Relaxed structures: Fd-3m SrPd2(111) on P21/c MoO2(100)

2 cells of SrPd2(111) on 2 of MoO2(100), with [10-1] along [001]; the film is strained by +1.8% and +1.4% in the plane and −1.3% along its normal. The learned potential PET-MAD placed the film on the substrate, for up to three pairs of terminations. DFT then relaxed up to 6 Å on each side of the interface, with the rest of the substrate held and the rest of the film rigid, and the same atoms of each slab alone.

The interface (24 Mo, 48 O, 24 Pd and 12 Sr atoms), relaxed in r2SCAN+rVV10:
108
Lattice="0 5.6361 0 -9.7303 0 0 0 0 40.96" pbc="T T F"
O -8.62 2.232 6.739
O -3.755 2.232 6.739
O -8.404 5.053 6.74
O -3.539 5.053 6.74
Mo -9.567 0.651 7.485
Mo -4.702 0.651 7.485
Mo -7.455 3.469 7.484
Mo -2.59 3.469 7.484
O -5.956 4.765 7.948
O -1.091 4.765 7.948
O -6.206 1.947 7.951
O -1.341 1.947 7.951
O -8.655 1.069 9.1
O -3.79 1.069 9.1
O -8.372 3.888 9.097
O -3.507 3.888 9.097
Mo -7.222 2.322 9.659
Mo -2.357 2.322 9.659
Mo -4.939 5.139 9.656
Mo -0.074 5.139 9.656
O -6.324 0.657 10.416
O -1.459 0.657 10.416
O -5.836 3.472 10.415
O -0.971 3.472 10.415
O -8.256 2.28 11.447
O -3.39 2.28 11.447
O -8.771 5.097 11.448
O -3.906 5.097 11.448
Mo -7.336 0.596 12.241
Mo -2.471 0.596 12.241
Mo -9.692 3.414 12.241
Mo -4.827 3.414 12.241
O -5.931 1.85 12.805
O -1.065 1.85 12.805
O -6.232 4.668 12.805
O -1.367 4.668 12.805
O -8.363 1.037 13.878
O -3.498 1.037 13.878
O -8.665 3.855 13.878
O -3.8 3.855 13.878
Mo -4.903 2.291 14.443
Mo -0.038 2.291 14.443
Mo -7.26 5.109 14.443
Mo -2.395 5.109 14.443
O -5.807 0.6 15.209
O -0.969 0.603 15.217
O -6.338 3.425 15.183
O -1.48 3.417 15.233
O -8.791 2.239 16.246
O -8.269 5.088 16.244
O -3.901 2.257 16.271
O -3.384 5.051 16.279
Mo -7.367 3.409 16.945
Mo -9.71 0.584 17.03
Mo -4.777 0.564 17.019
Mo -2.485 3.387 17.076
O -6.223 1.836 17.526
O -1.382 1.823 17.618
O -5.928 4.642 17.561
O -1.074 4.647 17.603
O -8.404 3.804 18.587
O -8.638 1.006 18.693
O -3.78 0.956 18.696
O -3.548 3.789 18.773
Mo -7.229 2.292 19.059
Mo -5.012 5.093 19.175
Mo -0.041 5.088 19.231
Mo -2.323 2.263 19.324
O -1.307 0.629 19.985
O -6.234 0.687 19.974
O -6.12 3.503 20.03
O -1.063 3.497 19.967
Pd -8.106 4.835 21.53
Pd -3.335 1.952 21.696
Sr -1.768 4.805 21.909
Sr -6.306 2.013 22.029
Pd -8.986 0.605 23.686
Pd -8.986 3.402 23.689
Pd -1.656 1.996 23.779
Pd -4.107 3.432 23.828
Pd -6.548 4.827 23.828
Pd -4.115 0.565 23.874
Sr -6.569 1.999 25.401
Sr -1.655 4.814 25.354
Pd -0.039 1.998 25.971
Pd -4.924 4.796 26.039
Sr -3.285 1.997 26.496
Sr -8.174 4.816 26.452
Pd -5.722 0.583 28.212
Pd -0.86 0.583 28.21
Pd -8.159 1.992 28.209
Pd -5.725 3.401 28.21
Pd -0.857 3.401 28.212
Pd -3.293 4.81 28.209
Sr -3.295 1.992 29.892
Sr -8.16 4.81 29.892
Pd -6.532 1.992 30.436
Pd -1.667 4.81 30.436
Sr -0.05 1.992 30.913
Sr -4.915 4.81 30.913
Pd -7.351 0.568 32.646
Pd -2.484 0.598 32.649
Pd -7.349 3.416 32.649
Pd -2.485 3.386 32.646
Pd -4.895 1.99 32.652
Pd -0.03 4.808 32.652
Sr -0.04 1.995 34.23
Sr -4.905 4.813 34.23

The strained slab of Fd-3m SrPd2(111) alone (24 Pd and 12 Sr atoms), relaxed in r2SCAN+rVV10:
36
Lattice="0 5.6361 0 -9.7303 0 0 0 0 25.6" pbc="T T F"
Pd -3.303 2.023 6.502
Pd -8.167 4.842 6.502
Sr -6.551 2.024 6.742
Sr -1.688 4.841 6.743
Pd -8.992 0.628 8.617
Pd -4.127 0.599 8.616
Pd -1.667 2.023 8.618
Pd -8.992 3.417 8.617
Pd -4.128 3.446 8.617
Pd -6.531 4.84 8.618
Sr -6.552 2.021 10.226
Sr -1.686 4.84 10.227
Pd -0.062 2.022 10.835
Pd -4.927 4.84 10.835
Sr -3.303 2.022 11.319
Sr -8.167 4.84 11.32
Pd -5.731 0.612 13.046
Pd -0.869 0.612 13.045
Pd -8.168 2.02 13.043
Pd -5.734 3.43 13.045
Pd -0.866 3.43 13.046
Pd -3.302 4.838 13.043
Sr -3.304 2.021 14.726
Sr -8.169 4.839 14.726
Pd -6.541 2.021 15.27
Pd -1.676 4.839 15.27
Sr -0.058 2.02 15.748
Sr -4.923 4.838 15.748
Pd -7.36 0.597 17.481
Pd -2.493 0.626 17.483
Pd -4.904 2.019 17.487
Pd -7.358 3.444 17.483
Pd -2.494 3.415 17.481
Pd -0.039 4.837 17.487
Sr -0.049 2.024 19.065
Sr -4.914 4.842 19.065

The interface (24 Mo, 48 O, 24 Pd and 12 Sr atoms), relaxed in r2SCAN+rVV10:
108
Lattice="0 5.6361 0 -9.7303 0 0 0 0 43.2" pbc="T T F"
O -8.62 2.232 7.527
O -3.755 2.232 7.527
O -8.404 5.053 7.528
O -3.539 5.053 7.528
Mo -9.567 0.651 8.273
Mo -4.702 0.651 8.273
Mo -7.455 3.469 8.272
Mo -2.59 3.469 8.272
O -6.206 1.947 8.738
O -1.341 1.947 8.738
O -5.956 4.765 8.736
O -1.091 4.765 8.736
O -8.655 1.069 9.888
O -3.79 1.069 9.888
O -8.372 3.888 9.884
O -3.507 3.888 9.884
Mo -7.222 2.322 10.447
Mo -2.357 2.322 10.447
Mo -4.939 5.139 10.444
Mo -0.074 5.139 10.444
O -6.324 0.657 11.204
O -1.459 0.657 11.204
O -5.836 3.472 11.202
O -0.971 3.472 11.202
O -8.256 2.28 12.235
O -3.39 2.28 12.235
O -8.771 5.097 12.235
O -3.906 5.097 12.235
Mo -7.336 0.596 13.028
Mo -2.471 0.596 13.028
Mo -9.692 3.414 13.028
Mo -4.827 3.414 13.028
O -5.931 1.85 13.593
O -1.065 1.85 13.593
O -6.232 4.668 13.593
O -1.367 4.668 13.593
O -8.363 1.037 14.665
O -3.498 1.037 14.665
O -8.665 3.855 14.665
O -3.8 3.855 14.665
Mo -4.903 2.291 15.23
Mo -0.038 2.291 15.23
Mo -7.26 5.109 15.23
Mo -2.395 5.109 15.23
O -5.827 0.607 16.006
O -0.948 0.6 16.018
O -6.348 3.419 16.021
O -1.471 3.424 16.003
O -3.897 2.244 17.042
O -3.403 5.063 17.042
O -8.759 2.238 17.067
O -8.265 5.055 17.067
Mo -9.651 0.589 17.82
Mo -4.806 0.602 17.779
Mo -7.373 3.407 17.826
Mo -2.493 3.419 17.773
O -6.207 1.864 18.391
O -1.33 1.867 18.356
O -5.966 4.685 18.364
O -1.088 4.681 18.381
O -8.596 0.962 19.55
O -3.73 0.974 19.481
O -3.564 3.791 19.477
O -8.432 3.782 19.555
Mo -2.342 2.289 19.889
Mo -4.952 5.106 19.899
Mo -7.159 2.284 19.975
Mo -0.142 5.104 19.966
O -6.102 0.695 20.823
O -1.263 0.746 20.834
O -1.196 3.515 20.822
O -6.026 3.566 20.832
Sr -0.961 2.129 22.831
Sr -6.405 4.946 22.824
Pd -8.573 0.719 24.691
Pd -3.713 0.701 24.662
Pd -6.159 2.122 24.703
Pd -8.57 3.528 24.691
Pd -3.709 3.538 24.662
Pd -1.29 4.94 24.7
Sr -1.305 2.121 26.265
Sr -6.118 4.939 26.269
Pd -4.51 2.121 26.872
Pd -9.384 4.94 26.881
Sr -7.751 2.122 27.393
Sr -2.897 4.939 27.378
Pd -5.322 0.712 29.081
Pd -0.453 0.712 29.082
Pd -2.89 2.121 29.08
Pd -5.318 3.53 29.082
Pd -0.456 3.53 29.081
Pd -7.755 4.939 29.08
Sr -7.753 2.119 30.768
Sr -2.888 4.937 30.768
Pd -1.265 2.119 31.278
Pd -6.13 4.937 31.278
Sr -4.509 2.118 31.859
Sr -9.374 4.936 31.859
Pd -6.931 0.701 33.469
Pd -2.067 0.72 33.468
Pd -9.38 2.116 33.465
Pd -6.932 3.538 33.468
Pd -2.066 3.519 33.469
Pd -4.514 4.934 33.465
Sr -4.504 2.117 35.33
Sr -9.369 4.935 35.33
Pd -7.752 2.124 35.581
Pd -2.886 4.942 35.581

The strained slab of Fd-3m SrPd2(111) alone (24 Pd and 12 Sr atoms), relaxed in r2SCAN+rVV10:
36
Lattice="0 5.6361 0 -9.7303 0 0 0 0 25.6" pbc="T T F"
Sr -1.269 2.125 6.508
Sr -6.134 4.943 6.508
Pd -8.563 0.722 8.107
Pd -3.698 0.706 8.107
Pd -6.141 2.123 8.107
Pd -8.563 3.524 8.107
Pd -3.698 3.54 8.107
Pd -1.276 4.941 8.107
Sr -1.269 2.121 9.85
Sr -6.134 4.939 9.85
Pd -4.511 2.121 10.322
Pd -9.376 4.939 10.322
Sr -7.752 2.121 10.872
Sr -2.886 4.939 10.872
Pd -5.317 0.711 12.562
Pd -0.449 0.711 12.563
Pd -2.885 2.12 12.56
Pd -5.314 3.529 12.563
Pd -0.452 3.529 12.562
Pd -7.751 4.938 12.56
Sr -7.749 2.118 14.249
Sr -2.884 4.936 14.249
Pd -1.26 2.119 14.758
Pd -6.126 4.936 14.758
Sr -4.505 2.117 15.339
Sr -9.37 4.935 15.339
Pd -6.927 0.701 16.95
Pd -2.062 0.719 16.949
Pd -9.375 2.115 16.946
Pd -6.928 3.537 16.949
Pd -2.062 3.519 16.95
Pd -4.51 4.933 16.946
Sr -4.499 2.116 18.81
Sr -9.364 4.934 18.81
Pd -7.747 2.123 19.061
Pd -2.882 4.941 19.061
